Relaxed surfaces of NaYSe2 (R-3m)

Miller indices refer to the conventional cell with roughly a = 4.1 Å, c = 20.8 Å. A slab's termination, or an adsorbate's site, needn't be the most stable one. Unless it was free, the lattice is the bulk crystal's, which may come from another functional.

A (10-14) slab (5 Na, 10 Se and 5 Y atoms), relaxed in r2SCAN+rVV10:
20
Lattice="4.1135 0 0 0 8.3502 0 0 0 27.1506" pbc="T T F"
Se 0 4.493 7.562
Na 2.057 2.32 7.7
Se 0 0.024 7.763
Y 2.057 6.356 7.902
Y 0 0.157 10.629
Na 0 4.287 10.592
Se 2.057 2.127 10.706
Se 2.057 6.486 10.653
Se 0 0.16 13.503
Y 2.057 2.149 13.575
Se 0 4.138 13.648
Na 2.057 6.324 13.575
Se 2.057 2.17 16.444
Y 0 4.14 16.522
Se 2.057 6.161 16.497
Na 0 0.01 16.558
Y 2.057 6.292 19.249
Se 0 4.273 19.388
Na 2.057 1.978 19.45
Se 0 8.154 19.588

A (10-17) slab (14 Na, 28 Se and 14 Y atoms), relaxed in r2SCAN+rVV10:
56
Lattice="8.2269 0 0 -2.0567 10.7823 0 0 0 31.1831" pbc="T T F"
Na 6.169 10.399 7.81
Se -0.006 8.559 8.309
Se 4.12 8.558 8.311
Y 2.054 6.715 8.996
Y 6.173 6.694 9.042
Se 0.009 4.803 9.172
Se 4.104 4.821 9.184
Na 2.088 2.87 9.961
Na 6.137 2.87 9.957
Se -0.001 0.713 10.493
Se 4.114 0.707 10.549
Y 0.022 9.559 10.989
Y 4.091 9.557 10.989
Se 2.055 7.616 11.602
Se 6.172 7.635 11.626
Na 0 5.483 12.165
Na 4.113 5.488 12.169
Se 6.173 3.426 12.848
Se 2.054 3.425 12.852
Y 0 1.492 13.309
Y 4.114 1.481 13.304
Se -0.008 10.333 13.76
Se 4.121 10.332 13.762
Na 2.057 8.26 14.497
Na 6.171 8.259 14.502
Se 0.002 6.163 15.13
Se 4.112 6.161 15.119
Y 2.06 4.22 15.593
Y 6.166 4.222 15.59
Se -0.002 2.279 16.053
Se 4.115 2.281 16.064
Na 2.056 0.183 16.681
Na 6.17 0.182 16.686
Se 2.049 8.892 17.421
Se 6.178 8.891 17.423
Y 0 6.95 17.874
Y 4.113 6.96 17.88
Se 2.054 5.016 18.335
Se 6.173 5.017 18.331
Na 0 2.958 19.018
Na 4.114 2.954 19.014
Se 2.055 0.807 19.557
Se 6.172 0.826 19.581
Y 2.079 9.667 20.194
Y 6.148 9.665 20.194
Se 4.113 7.735 20.634
Se 0.001 7.729 20.69
Na 2.09 5.571 21.226
Na 6.138 5.571 21.222
Se -0.009 3.639 22.011
Se 4.123 3.62 21.999
Y 2.054 1.748 22.141
Y 6.173 1.727 22.187
Se 2.05 10.666 22.872
Se 6.176 10.665 22.874
Na 0.001 8.825 23.373

A (0001) slab (4 Na, 8 Se and 4 Y atoms), relaxed in r2SCAN+rVV10:
16
Lattice="4.1135 0 0 0 7.1247 0 0 0 29.0353" pbc="T T F"
Na 0 0.031 8.083
Se 0 2.389 9.495
Se 2.057 5.925 9.458
Y 2.057 1.214 11.091
Y 0 4.724 11.074
Se 2.057 3.58 12.689
Se 0 7.108 12.679
Na 0 2.359 14.521
Na 2.057 5.953 14.514
Se 0 4.732 16.346
Se 2.057 1.204 16.356
Y 0 7.098 17.944
Y 2.057 3.589 17.962
Se 2.057 5.923 19.541
Se 0 2.387 19.578
Na 2.057 1.157 20.952

A (1 0 -1 10) slab (7 Na, 14 Se and 7 Y atoms), relaxed in r2SCAN+rVV10:
28
Lattice="4.1135 0 0 0 13.7175 0 0 0 27.5851" pbc="T T F"
Se 0 2.328 7.707
Y 2.057 0.651 8.649
Na 0 7.342 8.68
Se 0 12.486 9.172
Se 2.057 5.614 9.365
Y 0 3.722 10.093
Na 2.057 10.825 10.314
Se 2.057 1.981 11.093
Se 0 8.726 11.17
Y 2.057 6.823 11.976
Na 0 13.707 11.984
Se 0 5.029 12.737
Se 2.057 11.782 13.062
Na 2.057 3.084 13.793
Y 0 9.943 13.793
Se 2.057 8.103 14.523
Se 0 1.139 14.848
Na 0 6.178 15.601
Y 2.057 13.062 15.609
Se 0 11.159 16.415
Se 2.057 4.186 16.492
Na 2.057 9.06 17.271
Y 0 2.446 17.492
Se 2.057 0.554 18.22
Se 0 7.399 18.413
Y 2.057 5.516 18.936
Na 0 12.543 18.905
Se 0 3.84 19.878
